Relaxed point defects in Cs2PbO2 (P-1)

Each is one defect in a periodic cell, named by the atoms that it adds and removes. Nearby atoms may have rearranged, and its site needn't be the most stable one. Unless it was free, the lattice is the bulk crystal's, which may come from another functional.

One Pb vacancy (Cs24O24Pb11, charge -2), loosely relaxed in r2SCAN+rVV10:
59
Lattice="-0.2666 -6.2566 10.1535 -0.2585 7.7542 10.0654 -11.6926 6.9849 -0.0667" pbc="T T T"
Cs -10.784 7.479 1.758
O -8.558 6.559 3.394
O -1.285 0.257 3.793
Pb -6.883 5.637 4.491
Pb -2.865 -0.991 4.726
Cs -4.96 2.186 4.978
Cs -10.69 5.632 5.109
Cs -8.472 8.841 5.067
Pb -1.197 1.849 5.361
O -2.833 0.601 6.285
O -7.342 1.059 6.411
O -7.28 6.65 6.369
O -11.249 8.114 6.433
Cs -7.099 3.908 8.141
Cs -5.191 7.409 8.139
Cs -10.916 10.72 8.117
Cs -5.112 0.322 8.316
Cs -9.099 7.198 8.429
Cs -9.061 0.194 8.717
Cs -1.371 0.175 8.765
Pb -3.155 3.806 8.79
Pb -11.075 3.796 8.853
O -8.605 9.808 9.691
O -4.744 2.831 9.786
O -9.342 2.967 9.939
O -5.355 10.012 9.863
O -0.93 -4.176 9.953
O -1.469 2.949 9.977
O -6.859 -1.41 10.183
O -2.942 5.555 10.188
O -10.838 5.538 10.278
O -3.594 -1.155 10.422
O -11.329 12.613 10.408
O -7.554 5.674 10.546
Cs -3.145 8.353 11.291
Pb -5.154 -2.205 11.398
Pb -9.16 4.648 11.446
Pb -1.283 4.698 11.405
Cs -7.024 1.373 11.51
Cs -10.92 8.372 11.474
Cs -7.06 8.268 11.736
Cs -5.167 4.797 11.93
Cs -9.057 11.707 11.902
Cs -3.301 1.298 12.018
Cs -1.385 -2.205 12.122
O -0.882 0.425 13.724
O -5.568 0.511 13.671
O -4.807 7.445 13.669
O -9.294 7.88 13.837
Pb -10.948 6.654 14.791
Cs -7.157 6.366 15.094
Cs -1.378 2.935 15.187
Cs -3.457 -0.311 15.356
Pb -9.279 9.516 15.36
O -10.829 8.243 16.339
O -3.277 1.99 16.855
Cs -3.433 4.501 18.169
Cs -1.311 0.965 18.483
Pb -7.298 4.576 18.872

One interstitial O atom (Cs24O25Pb12, charge -2), loosely relaxed in r2SCAN+rVV10:
61
Lattice="-0.2666 -6.2566 10.1535 -0.2585 7.7542 10.0654 -11.6926 6.9849 -0.0667" pbc="T T T"
Pb -4.984 3.952 1.381
Cs -2.735 0.682 1.556
Cs -10.682 7.604 1.616
O -8.396 6.594 3.524
O -11.393 9.474 3.504
O -1.494 0.023 4.054
Pb -6.759 5.81 4.624
Cs -10.847 5.733 4.936
Pb -1.008 1.927 5.116
Cs -4.815 1.836 5.161
O -6.655 7.326 6.244
O -11.198 8.116 6.416
O -3.612 -0.492 6.531
O -7.436 1.119 6.464
Cs -6.993 3.779 8.047
Cs -10.971 10.692 8.045
Cs -8.952 7.29 8.126
Cs -3.294 -3.18 8.221
Cs -1.48 0.187 8.403
Cs -5.345 0.216 8.513
Pb -10.913 3.801 8.605
Cs -9.187 0.155 8.669
Pb -3.189 3.812 8.766
Cs -5.171 7.207 8.751
Pb -7.139 10.767 8.857
O -0.809 -4.164 9.651
O -4.747 2.808 9.776
O -9.211 2.985 9.811
O -8.729 9.757 9.813
O -1.497 2.949 9.905
O -10.666 5.6 9.957
O -5.442 9.951 10.023
O -2.96 5.57 10.175
O -7.397 5.759 10.201
O -11.401 12.689 10.182
O -6.989 -1.505 10.368
O -3.75 -1.254 10.514
Pb -9.009 4.777 11.187
Pb -1.248 4.724 11.307
Cs -10.926 8.303 11.328
Cs -7.052 1.388 11.529
Cs -1.165 -2.056 11.869
Cs -3.198 1.266 11.856
Cs -5.204 4.753 11.932
Cs -7.147 8.234 11.904
Cs -9.198 11.768 11.955
O -4.909 7.287 13.547
O -0.916 0.487 13.745
O -5.417 0.842 13.862
O -9.364 7.926 13.86
Pb -3.329 6.362 14.737
Pb -10.981 6.742 14.847
Cs -9.225 2.96 14.959
Cs -3.251 -0.694 15.134
Cs -1.401 2.933 15.116
Cs -7.111 6.371 15.268
Pb -9.302 9.594 15.347
Pb -5.444 2.43 15.433
O -10.94 8.44 16.337
O -3.733 1.797 16.524
Cs -1.52 1.047 18.396

One interstitial O atom (Cs24O25Pb12, charge -1, atomic moments summing to 0.8 μB), loosely relaxed in r2SCAN+rVV10:
61
Lattice="-0.2666 -6.2566 10.1535 -0.2585 7.7542 10.0654 -11.6926 6.9849 -0.0667" pbc="T T T"
Cs -10.757 7.596 1.736
O -8.423 6.627 3.524
O -11.774 9.547 3.715
O -1.372 -0.255 3.909
Pb -6.794 5.879 4.672
Cs -4.99 2.055 5
Cs -10.739 5.512 4.981
Pb -1.208 1.512 5.271
O -6.729 7.475 6.215
O -3.03 0.3 6.313
O -7.399 1.06 6.434
O -11.296 7.882 6.474
Cs -7.031 3.73 8.127
Cs -10.999 10.651 8.05
Cs -8.971 7.244 8.174
Cs -3.204 -3.287 8.251
Cs -5.207 0.23 8.322
Cs -1.38 0.12 8.71
Cs -9.179 0.155 8.702
Pb -10.919 3.76 8.701
Cs -5.183 7.179 8.676
Pb -7.105 10.764 8.741
Pb -3.171 3.768 8.765
O -0.83 -4.195 9.746
O -8.691 9.776 9.734
O -4.746 2.775 9.767
O -1.482 2.947 9.939
O -9.232 2.955 9.92
O -5.409 9.96 9.936
O -10.674 5.568 10.044
O -2.958 5.559 10.142
O -6.937 -1.473 10.215
O -11.388 12.687 10.188
O -7.415 5.729 10.265
O -3.715 -1.235 10.366
Pb -1.254 4.747 11.317
Pb -9.018 4.761 11.269
Pb -5.226 -2.263 11.408
Cs -10.892 8.34 11.382
Cs -7.022 1.35 11.477
Cs -3.019 8.418 11.575
Cs -7.123 8.257 11.817
Cs -1.225 -2.026 11.912
Cs -3.225 1.271 11.869
Cs -5.172 4.776 11.914
Cs -9.126 11.805 11.877
O -4.886 7.363 13.613
O -0.926 0.516 13.748
O -9.355 7.94 13.838
O -5.43 0.837 13.88
Pb -3.363 6.483 14.849
Pb -10.992 6.762 14.836
Cs -9.355 2.923 15.021
Cs -3.236 -0.693 15.147
Cs -1.419 2.939 15.116
Cs -7.241 6.329 15.123
Pb -9.278 9.577 15.35
Pb -5.452 2.488 15.389
O -10.93 8.448 16.329
O -3.766 1.826 16.518
Cs -1.493 1.025 18.402

One interstitial Cs atom (Cs25O24Pb12, charge +1), relaxed in r2SCAN+rVV10:
61
Lattice="-0.2666 -6.2566 10.1535 -0.2585 7.7542 10.0654 -11.6926 6.9849 -0.0667" pbc="T T T"
Cs -10.827 7.539 1.749
O -8.445 6.584 3.562
Cs -6.876 2.269 3.697
O -1.336 0.191 3.795
Pb -3.109 -0.877 4.647
Pb -6.764 5.991 4.714
Cs -10.896 5.544 4.991
Pb -1.126 1.736 5.37
Cs -4.489 2.415 5.914
O -6.764 7.651 6.18
O -2.671 0.426 6.387
O -11.15 8.002 6.379
O -7.531 1.216 6.475
Cs -3.154 -3.252 8.138
Cs -10.929 10.714 8.096
Cs -7.144 3.653 8.168
Cs -9.002 7.153 8.165
Cs -5.164 0.073 8.385
Cs -5.073 7.018 8.408
Cs -9.141 0.06 8.76
Cs -1.259 0.119 8.788
Pb -11.047 3.689 8.775
Pb -2.996 3.817 8.837
Pb -7.065 10.717 8.762
O -4.655 2.731 9.593
O -8.61 9.72 9.818
O -0.946 -4.218 9.89
O -5.335 9.922 9.893
O -9.374 2.818 9.955
O -1.4 2.99 10.111
O -10.748 5.481 10.116
O -6.852 -1.506 10.234
O -11.452 12.789 10.225
O -3.549 -1.275 10.328
O -7.481 5.415 10.289
O -2.996 5.551 10.268
Pb -9.125 4.585 11.321
Cs -6.994 7.839 11.333
Pb -5.092 -2.286 11.36
Pb -1.25 4.819 11.428
Cs -10.83 8.387 11.404
Cs -3.142 8.421 11.4
Cs -7.039 1.309 11.485
Cs -9.25 11.948 11.735
Cs -3.203 1.248 11.826
Cs -5.163 4.583 11.862
Cs -1.284 -2.222 12.018
O -0.939 0.448 13.689
O -5.461 0.976 13.866
O -4.971 8.078 13.906
O -9.421 8.184 13.929
Pb -10.939 6.65 14.639
Cs -9.169 2.886 15.037
Cs -1.502 2.902 15.034
Cs -3.223 -0.543 15.133
Cs -7.226 6.528 15.148
Pb -5.443 2.633 15.358
Pb -9.694 9.533 15.712
O -11.03 7.95 16.441
O -3.786 1.916 16.485
Cs -1.523 1.017 18.428

One interstitial Pb atom (Cs24O24Pb13, charge +2), relaxed in r2SCAN+rVV10:
61
Lattice="-0.2666 -6.2566 10.1535 -0.2585 7.7542 10.0654 -11.6926 6.9849 -0.0667" pbc="T T T"
Pb -5.35 3.883 1.363
Cs -2.84 0.869 1.46
Cs -10.619 7.498 1.73
O -8.264 6.574 3.541
O -1.258 0.174 3.758
Pb -2.896 -1.098 4.64
Pb -6.75 5.729 4.756
Cs -10.832 5.603 4.999
Cs -5.047 2.034 5.051
Pb -1.284 1.772 5.323
O -6.57 7.462 6.127
O -2.843 0.426 6.263
O -7.513 0.913 6.29
Cs -3.064 5.962 6.442
O -11.275 8.083 6.371
Cs -6.976 3.674 8.14
Cs -8.935 7.261 8.141
Cs -10.963 10.755 8.069
Cs -3.161 -3.144 8.248
Cs -5.118 0.154 8.287
Cs -1.213 0.102 8.624
Cs -9.025 0.163 8.645
Pb -3.1 3.41 8.681
Pb -10.77 3.838 8.679
Pb -7.125 10.76 8.67
Cs -5.314 7.396 8.767
O -2.903 5.478 9.638
O -0.753 -3.96 9.759
O -4.745 2.64 9.791
O -8.618 9.766 9.778
O -5.367 10.095 9.895
O -1.371 2.91 9.997
O -9.175 2.961 9.953
O -10.545 5.627 10.029
O -6.925 -1.405 10.075
O -7.352 5.781 10.206
O -11.348 12.784 10.246
Pb -1.359 4.876 11.154
O -3.725 -1.178 11.327
Pb -8.883 4.787 11.261
Cs -10.876 8.368 11.315
Cs -6.88 1.347 11.526
Cs -5.074 4.95 11.753
Cs -0.768 -2.325 11.923
Cs -3.157 1.718 11.913
Cs -7.218 8.25 11.924
Cs -9.217 11.795 11.891
Pb -3.444 -1.194 13.539
O -4.807 7.426 13.58
O -9.678 7.646 13.803
O -1.571 0.092 13.873
O -5.021 0.388 14.056
Pb -11.28 6.509 14.831
Cs -9.16 2.788 15.04
Cs -7.228 6.245 15.031
Cs -1.466 2.892 15.062
Pb -5.383 2.434 15.173
Pb -9.466 9.34 15.267
O -11.124 8.145 16.272
O -3.846 2.365 16.608
Cs -1.216 1.322 18.661

One interstitial Pb atom (Cs24O24Pb13, charge +1, atomic moments summing to 0.3 μB), relaxed in r2SCAN+rVV10:
61
Lattice="-0.2666 -6.2566 10.1535 -0.2585 7.7542 10.0654 -11.6926 6.9849 -0.0667" pbc="T T T"
Cs -2.827 0.797 1.436
Pb -5.291 3.833 1.362
Cs -10.613 7.498 1.731
O -8.315 6.601 3.563
O -1.26 0.182 3.764
Pb -2.885 -1.117 4.638
Pb -6.725 5.732 4.706
Cs -8.855 9.04 4.918
Cs -5.03 2.046 5.034
Cs -10.806 5.59 4.992
Pb -1.287 1.759 5.352
O -6.522 7.441 6.14
O -2.849 0.393 6.276
O -7.5 0.918 6.303
Cs -3.274 5.956 6.445
O -11.277 8.053 6.396
Cs -10.938 10.762 8.046
Cs -8.937 7.221 8.128
Cs -3.158 -3.13 8.233
Cs -6.978 3.667 8.163
Cs -5.135 0.135 8.307
Cs -1.23 0.094 8.648
Pb -7.17 10.798 8.642
Cs -9.035 0.177 8.67
Pb -3.056 3.4 8.656
Pb -10.793 3.819 8.696
Cs -5.372 7.434 8.787
O -2.896 5.46 9.625
O -0.758 -4.013 9.776
O -4.71 2.637 9.757
O -8.617 9.719 9.765
O -5.382 10.111 9.789
O -1.325 2.924 9.981
O -9.183 2.962 9.966
O -6.942 -1.43 10.139
O -10.578 5.608 10.052
O -7.382 5.779 10.248
O -11.328 12.799 10.214
Pb -1.329 4.887 11.137
O -3.758 -1.065 11.297
Pb -8.914 4.771 11.291
Cs -10.854 8.361 11.296
Cs -6.817 1.288 11.573
Cs -5.07 4.931 11.731
Cs -0.837 -2.348 11.936
Cs -3.118 1.762 11.908
Cs -7.218 8.255 11.928
Cs -9.184 11.791 11.889
Pb -3.51 -1.123 13.521
O -4.8 7.401 13.578
O -9.667 7.667 13.791
O -1.552 0.101 13.858
O -5.011 0.544 14.039
Pb -11.278 6.508 14.804
Cs -1.472 2.864 15.042
Cs -7.23 6.237 15.032
Pb -5.375 2.558 15.274
Pb -9.456 9.343 15.277
O -11.097 8.126 16.271
O -3.762 2.366 16.652
Cs -1.256 1.293 18.585

O in place of one Cs atom (Cs23O25Pb12, charge -1), loosely relaxed in r2SCAN+rVV10:
60
Lattice="-0.2666 -6.2566 10.1535 -0.2585 7.7542 10.0654 -11.6926 6.9849 -0.0667" pbc="T T T"
Pb -5.053 3.951 1.289
Cs -10.742 7.519 1.892
O -8.397 6.699 3.521
O -1.376 0.412 3.806
Pb -2.92 -0.951 4.691
Pb -6.789 6.014 4.716
Cs -5.039 2.177 5.02
Cs -10.919 5.675 5.097
Pb -1.335 1.902 5.481
O -6.784 7.644 6.239
O -2.933 0.557 6.292
O -11.206 8.249 6.296
O -7.414 1.153 6.448
O -11.507 3.865 7.158
Cs -7.03 3.717 8.128
Cs -3.017 -3.02 8.228
Cs -9.17 7.216 8.201
Cs -11.057 10.707 8.166
Cs -4.859 0.297 8.418
Cs -9.103 0.112 8.686
Cs -5.28 7.22 8.679
Pb -7.113 10.776 8.706
Pb -3.145 3.859 8.885
Pb -11.096 3.703 9.131
O -8.699 9.782 9.716
O -4.769 2.894 9.853
O -9.252 2.955 9.917
O -5.424 9.985 9.896
O -0.961 -4.277 10.098
O -6.928 -1.442 10.174
O -1.506 3.143 10.179
O -2.995 5.701 10.207
O -10.728 5.485 10.268
O -7.483 5.733 10.321
O -11.382 12.861 10.312
O -3.672 -1.311 10.611
Cs -11.072 8.302 11.289
Pb -8.959 4.719 11.387
Pb -1.287 4.964 11.438
Cs -3.19 8.477 11.429
Cs -6.935 1.329 11.464
Cs -7.2 8.288 11.822
Cs -3.167 1.291 11.863
Cs -9.13 11.787 11.922
Cs -5.144 4.848 12.022
Cs -1.395 -2.165 12.167
O -0.942 0.41 13.723
O -4.896 7.495 13.666
O -9.36 7.901 13.803
O -5.431 1.001 13.945
Pb -10.959 6.66 14.744
Cs -9.159 2.943 15.092
Cs -1.364 3.006 15.172
Cs -7.168 6.44 15.203
Cs -3.291 -0.527 15.263
Pb -9.361 9.534 15.36
Pb -5.416 2.63 15.476
O -10.895 8.21 16.313
O -3.781 1.926 16.636
Cs -1.476 1.084 18.417

O in place of one Cs atom (Cs23O25Pb12, charge -3), relaxed in r2SCAN+rVV10:
60
Lattice="-0.2666 -6.2566 10.1535 -0.2585 7.7542 10.0654 -11.6926 6.9849 -0.0667" pbc="T T T"
Pb -5.119 3.877 1.371
Cs -10.705 7.592 1.683
O -8.408 6.568 3.573
O -1.376 0.383 3.696
Pb -2.985 -0.87 4.692
Pb -6.8 5.937 4.776
Cs -11.024 5.701 5.013
Pb -1.297 1.998 5.219
Cs -5.155 2.204 5.295
O -2.879 0.774 6.16
O -6.844 7.642 6.226
O -11.312 8.328 6.282
O -7.611 1.251 6.451
O -0.774 -2.386 7.214
Cs -11.025 10.789 8.118
Cs -3.346 -3.115 8.25
Cs -9.148 7.165 8.154
Cs -7.114 3.592 8.393
Cs -1.486 0.06 8.52
Pb -11.137 3.635 8.556
Cs -5.344 7.133 8.703
Cs -9.108 0.258 8.752
Pb -7.205 10.696 8.788
Pb -3.203 3.821 8.892
O -0.984 -4.296 9.843
O -8.834 9.72 9.757
O -4.726 2.938 10.015
O -10.781 5.446 9.962
O -5.565 9.866 10.021
O -1.473 3.063 10.067
O -7.034 -1.579 10.246
O -2.993 5.649 10.236
O -7.512 5.846 10.288
O -11.405 12.795 10.314
O -8.799 2.853 10.565
O -3.69 -1.45 10.72
Pb -9.109 4.83 11.335
Cs -10.987 8.283 11.338
Cs -6.74 1.13 11.393
Pb -1.297 4.853 11.416
Cs -3.184 8.484 11.368
Cs -3.175 1.202 11.826
Cs -1.221 -2.249 11.889
Cs -7.266 8.254 11.92
Cs -5.31 4.856 12.033
Cs -9.197 11.77 11.982
O -0.996 0.467 13.717
O -4.981 7.601 13.718
O -9.478 8.059 13.879
O -5.434 0.919 13.994
Pb -11.034 6.752 14.778
Cs -9.186 2.875 14.922
Cs -3.273 -0.576 15.189
Cs -1.572 3.125 15.25
Cs -7.254 6.556 15.34
Pb -9.547 9.681 15.424
Pb -5.461 2.572 15.468
O -11.056 8.316 16.357
O -3.861 1.842 16.649
Cs -1.549 1.042 18.416

O in place of one Cs atom (Cs23O25Pb12, charge -2, atomic moments summing to 0.8 μB), relaxed in r2SCAN+rVV10:
60
Lattice="-0.2666 -6.2566 10.1535 -0.2585 7.7542 10.0654 -11.6926 6.9849 -0.0667" pbc="T T T"
Pb -5.075 3.913 1.353
Cs -10.73 7.507 1.743
O -8.425 6.686 3.508
O -1.358 0.357 3.731
Pb -2.958 -0.897 4.718
Pb -6.828 5.981 4.694
Cs -10.962 5.695 5.019
Cs -5.114 2.197 5.236
Pb -1.287 1.969 5.265
O -2.874 0.74 6.192
O -6.848 7.621 6.218
O -11.319 8.275 6.341
O -7.593 1.284 6.425
O -0.583 -2.482 7.272
Cs -11.037 10.762 8.136
Cs -7.046 3.642 8.236
Cs -9.142 7.178 8.19
Cs -3.32 -3.123 8.258
Cs -1.507 0.078 8.567
Cs -9.099 0.159 8.669
Cs -5.343 7.151 8.694
Pb -11.095 3.635 8.798
Pb -7.183 10.726 8.792
Pb -3.236 3.817 8.878
O -8.797 9.726 9.765
O -0.95 -4.304 9.963
O -4.785 2.957 9.996
O -1.514 3.036 10.05
O -5.528 9.896 10.004
O -9.166 2.901 10.094
O -10.798 5.471 10.096
O -2.997 5.646 10.214
O -7.005 -1.538 10.258
O -7.541 5.773 10.308
O -11.417 12.768 10.307
O -3.646 -1.432 10.676
Cs -6.856 1.249 11.336
Pb -9.097 4.745 11.324
Pb -1.315 4.829 11.401
Cs -11.004 8.316 11.377
Cs -3.182 8.475 11.398
Cs -3.236 1.222 11.829
Cs -7.238 8.259 11.906
Cs -1.279 -2.231 12.036
Cs -9.177 11.775 11.957
Cs -5.251 4.879 12.053
O -0.995 0.454 13.735
O -4.934 7.567 13.718
O -5.467 0.975 13.938
O -9.453 8.006 13.872
Pb -11.037 6.745 14.804
Cs -9.211 2.92 15.032
Cs -3.317 -0.559 15.191
Cs -1.544 3.088 15.236
Cs -7.208 6.561 15.349
Pb -9.526 9.668 15.372
Pb -5.479 2.59 15.468
O -11.041 8.338 16.349
O -3.87 1.854 16.639
Cs -1.549 1.038 18.425

O in place of one Pb atom (Cs24O25Pb11, charge +2), loosely relaxed in r2SCAN+rVV10:
60
Lattice="-0.2666 -6.2566 10.1535 -0.2585 7.7542 10.0654 -11.6926 6.9849 -0.0667" pbc="T T T"
Cs -10.766 7.609 1.767
Cs -8.885 4.18 1.897
O -5.366 4.818 3.317
O -8.201 6.876 3.372
O -1.232 0.129 3.883
Pb -6.58 6.297 4.513
Pb -2.849 -1.037 4.887
Cs -5.028 2.201 4.936
Cs -2.883 5.53 5.051
Cs -10.616 5.672 5.14
Pb -1.2 1.822 5.321
O -2.817 0.669 6.33
O -7.301 5.987 6.405
O -11.222 8.173 6.424
O -7.384 1.054 6.451
Cs -7.168 3.656 8.071
Cs -5.074 0.401 8.209
Cs -10.972 10.761 8.189
Cs -9.096 7.256 8.37
Cs -3.18 -3.169 8.469
Cs -5.373 6.985 8.509
Cs -9.161 0.209 8.676
Cs -1.3 0.301 8.753
Pb -10.986 3.815 8.829
Pb -3.166 3.808 8.816
Pb -7.015 10.791 8.926
O -0.917 -4.151 9.869
O -4.709 2.811 9.856
O -8.625 9.91 9.875
O -9.314 3.005 10.031
O -1.461 3.071 10.041
O -3.004 5.662 10.118
O -6.935 -1.259 10.221
O -10.76 5.615 10.193
O -7.436 5.773 10.339
O -11.423 12.885 10.256
O -5.414 10.241 10.459
O -3.537 -1.085 10.638
Cs -6.99 1.687 11.262
Pb -5.276 -1.826 11.4
Pb -9.042 4.828 11.367
Pb -1.294 4.901 11.355
Cs -10.875 8.431 11.53
Cs -3.135 8.371 11.556
Cs -3.144 1.49 12.006
Cs -7.112 8.236 11.957
Cs -1.174 -2.16 12.109
Cs -5.105 4.872 12.059
O -0.872 0.408 13.772
O -4.766 7.389 13.788
O -9.292 7.835 13.91
O -4.139 1.949 14.861
Pb -10.936 6.698 14.886
Cs -1.382 2.936 15.077
Cs -9.164 2.94 15.214
Cs -7.103 6.336 15.232
Pb -9.266 9.533 15.341
O -5.27 1.428 15.509
O -10.93 8.397 16.325
Cs -1.466 1.059 18.484

O in place of one Pb atom (Cs24O25Pb11, charge -2), loosely relaxed in r2SCAN+rVV10:
60
Lattice="-0.2666 -6.2566 10.1535 -0.2585 7.7542 10.0654 -11.6926 6.9849 -0.0667" pbc="T T T"
Cs -10.736 7.585 1.86
O -8.516 6.445 3.365
O -1.351 0.317 3.823
Pb -6.914 5.41 4.4
Pb -2.898 -1.017 4.713
Cs -5.034 2.091 4.946
Cs -10.671 5.81 5.112
Pb -1.356 1.878 5.427
O -2.974 0.553 6.29
O -7.058 6.396 6.337
O -7.453 1.068 6.398
O -11.495 8.136 6.588
Cs -10.942 10.7 8.036
Cs -7.128 3.832 8.081
Cs -9.09 7.255 8.209
Cs -5.192 0.308 8.302
Cs -5.254 7.247 8.381
Cs -9.12 0.178 8.681
Pb -7.071 10.805 8.701
Cs -1.459 0.137 8.789
Pb -11.092 3.798 8.836
Pb -3.177 3.785 8.768
O -8.648 9.773 9.655
O -4.758 2.808 9.774
O -9.353 2.981 9.935
O -5.409 9.969 9.865
O -0.932 -4.163 9.974
O -1.489 2.977 9.971
O -2.992 5.568 10.147
O -6.915 -1.451 10.185
O -10.833 5.568 10.222
O -3.667 -1.191 10.424
O -7.541 5.746 10.39
O -11.385 12.686 10.395
Cs -3.135 8.384 11.332
Pb -5.216 -2.246 11.412
Pb -9.117 4.721 11.364
Pb -1.326 4.732 11.38
Cs -10.953 8.355 11.377
Cs -7.093 1.293 11.46
Cs -7.129 8.293 11.744
Cs -5.211 4.811 11.878
Cs -9.168 11.674 11.858
Cs -3.346 1.29 11.981
Cs -1.389 -2.188 12.11
O -5.607 0.37 13.618
O -4.854 7.37 13.636
O -0.992 0.501 13.695
O -9.407 7.955 13.813
Pb -11.057 6.726 14.766
Cs -6.771 2.507 15.086
Cs -1.487 2.99 15.144
Cs -7.289 6.402 15.063
Cs -3.546 -0.323 15.359
Pb -9.379 9.57 15.355
O -4.272 2.465 16.197
O -10.952 8.309 16.322
O -3.226 1.927 17.082
Cs -3.514 4.538 18.196
Cs -1.287 0.966 18.572

O in place of one Pb atom (Cs24O25Pb11, charge +1, atomic moments summing to 0.8 μB), loosely relaxed in r2SCAN+rVV10:
60
Lattice="-0.2666 -6.2566 10.1535 -0.2585 7.7542 10.0654 -11.6926 6.9849 -0.0667" pbc="T T T"
Cs -10.739 7.603 1.809
Cs -8.758 4.212 1.886
O -5.428 5.01 3.296
O -8.234 6.976 3.481
O -1.225 0.164 3.877
Pb -6.612 6.289 4.605
Pb -2.848 -0.998 4.862
Cs -5.032 2.237 4.942
Cs -2.939 5.561 5.047
Cs -10.56 5.711 5.17
Cs -8.804 9.2 5.187
Pb -1.199 1.854 5.322
O -2.818 0.686 6.323
O -7.405 1.095 6.435
O -11.234 8.202 6.435
O -7.425 6.132 6.503
Cs -7.139 3.708 8.13
Cs -5.09 0.376 8.232
Cs -10.961 10.754 8.198
Cs -3.161 -3.203 8.349
Cs -5.394 7.105 8.525
Cs -9.158 7.264 8.461
Cs -9.123 0.196 8.682
Cs -1.308 0.278 8.761
Pb -3.175 3.82 8.832
Pb -7.065 10.791 8.819
Pb -10.964 3.796 8.85
O -0.889 -4.188 9.871
O -4.707 2.817 9.883
O -8.64 9.907 9.885
O -1.47 3.061 10.049
O -5.377 10.021 10.044
O -9.283 2.976 10.05
O -2.985 5.658 10.145
O -6.828 -1.371 10.18
O -10.76 5.564 10.254
O -11.405 12.872 10.267
O -3.535 -1.144 10.423
O -7.447 5.777 10.405
Cs -6.948 1.519 11.321
Pb -5.153 -2.103 11.38
Pb -9.029 4.78 11.417
Pb -1.273 4.886 11.37
Cs -10.892 8.448 11.53
Cs -3.122 8.382 11.509
Cs -7.099 8.295 11.913
Cs -3.193 1.378 11.985
Cs -1.24 -2.171 12.071
Cs -5.114 4.851 12.058
O -0.901 0.422 13.769
O -4.766 7.429 13.765
O -9.321 7.851 13.903
O -4.177 2.009 14.895
Pb -10.962 6.704 14.879
Cs -1.405 2.947 15.051
Cs -7.116 6.383 15.197
Pb -9.3 9.551 15.338
O -5.287 1.495 15.601
O -10.947 8.396 16.333
Cs -1.453 1.044 18.492

O in place of one Pb atom (Cs24O25Pb11, charge -1, atomic moments summing to 0.8 μB), loosely relaxed in r2SCAN+rVV10:
60
Lattice="-0.2666 -6.2566 10.1535 -0.2585 7.7542 10.0654 -11.6926 6.9849 -0.0667" pbc="T T T"
Cs -10.75 7.582 1.837
O -8.524 6.423 3.36
O -1.355 0.308 3.826
Pb -6.916 5.49 4.369
Pb -2.919 -1.002 4.727
Cs -5.034 2.113 4.945
Cs -10.765 5.782 5.109
Pb -1.346 1.877 5.419
O -2.98 0.58 6.288
O -7.015 6.289 6.334
O -7.433 1.082 6.397
O -11.488 8.11 6.576
Cs -10.957 10.678 8.031
Cs -7.119 3.782 8.128
Cs -3.232 -3.207 8.176
Cs -9.104 7.224 8.221
Cs -5.179 0.286 8.283
Cs -5.251 7.228 8.426
Cs -9.129 0.166 8.658
Pb -7.067 10.792 8.686
Cs -1.458 0.14 8.781
Pb -11.065 3.782 8.837
Pb -3.198 3.768 8.775
O -8.642 9.752 9.634
O -4.771 2.787 9.799
O -5.407 9.971 9.871
O -0.916 -4.174 9.971
O -9.337 2.965 9.963
O -1.505 2.97 9.975
O -3.003 5.57 10.132
O -6.928 -1.456 10.168
O -10.816 5.558 10.219
O -3.678 -1.201 10.448
O -7.526 5.74 10.373
O -11.397 12.688 10.38
Pb -5.239 -2.258 11.402
Cs -7.061 1.327 11.394
Pb -9.099 4.728 11.37
Pb -1.339 4.737 11.372
Cs -10.969 8.342 11.376
Cs -3.134 8.388 11.351
Cs -7.139 8.284 11.743
Cs -9.196 11.651 11.8
Cs -5.195 4.831 11.889
Cs -3.317 1.295 11.961
Cs -1.378 -2.187 12.108
O -5.599 0.374 13.665
O -0.998 0.516 13.718
O -4.869 7.394 13.653
O -9.412 7.986 13.812
Pb -11.052 6.769 14.788
Cs -1.476 3.017 15.14
Cs -7.292 6.426 15.062
Cs -6.806 2.572 15.151
Pb -9.335 9.601 15.341
Cs -3.461 -0.36 15.359
O -4.303 2.458 16.2
O -10.939 8.401 16.303
O -3.263 1.922 17.064
Cs -1.29 0.968 18.567

Cs in place of one O atom (Cs25O23Pb12, charge +1), loosely relaxed in r2SCAN+rVV10:
60
Lattice="-0.2666 -6.2566 10.1535 -0.2585 7.7542 10.0654 -11.6926 6.9849 -0.0667" pbc="T T T"
Cs -10.72 7.56 1.815
Cs -8.805 4.123 1.899
O -8.495 6.729 3.666
O -1.326 0.173 3.785
Pb -2.966 -1.038 4.695
Pb -6.852 5.952 4.735
Cs -10.898 5.586 5.021
Cs -8.94 9.185 5.047
Cs -4.979 2.191 5.092
Pb -1.28 1.795 5.344
O -2.863 0.511 6.286
O -6.742 7.5 6.405
O -11.314 8.078 6.398
O -7.411 1.178 6.45
Cs -4.569 5.795 7.47
Cs -3.059 -3.198 8.149
Cs -9.213 7.159 8.206
Cs -5.101 0.307 8.301
Cs -7.201 3.576 8.306
Cs -10.783 10.691 8.291
Cs -1.316 0.111 8.752
Cs -9.199 0.305 8.77
Pb -2.786 3.462 8.834
Pb -10.945 3.773 8.86
Cs -6.048 8.116 9.218
O -4.623 2.799 9.672
O -8.319 9.809 9.769
O -0.866 -4.198 9.88
O -2.845 5.452 9.946
O -9.295 3.042 10.151
O -10.783 5.591 10.199
O -1.284 2.886 10.328
O -11.318 12.762 10.331
O -3.526 -1.189 10.372
O -6.955 -1.083 10.412
O -7.507 5.907 10.371
Pb -5.174 -2.231 11.249
Pb -9.06 4.897 11.427
Pb -1.246 4.872 11.411
Cs -3.002 8.312 11.417
Cs -10.869 8.325 11.538
Cs -7.026 1.502 11.638
Cs -5.12 4.906 11.786
Cs -3.306 1.332 11.86
Cs -1.245 -2.245 11.986
Cs -7.271 8.477 12.341
O -4.849 7.522 13.624
O -0.883 0.421 13.753
O -9.369 7.801 14.005
O -5.466 0.962 14.056
Cs -3.156 -0.755 14.696
Pb -11.015 6.693 14.966
Cs -1.464 2.884 15.066
Cs -7.156 6.355 15.285
Pb -9.342 9.57 15.374
Pb -5.458 2.56 15.564
O -10.967 8.431 16.362
O -3.764 1.853 16.661
Cs -1.413 1.023 18.399
Pb -7.349 5.024 18.946
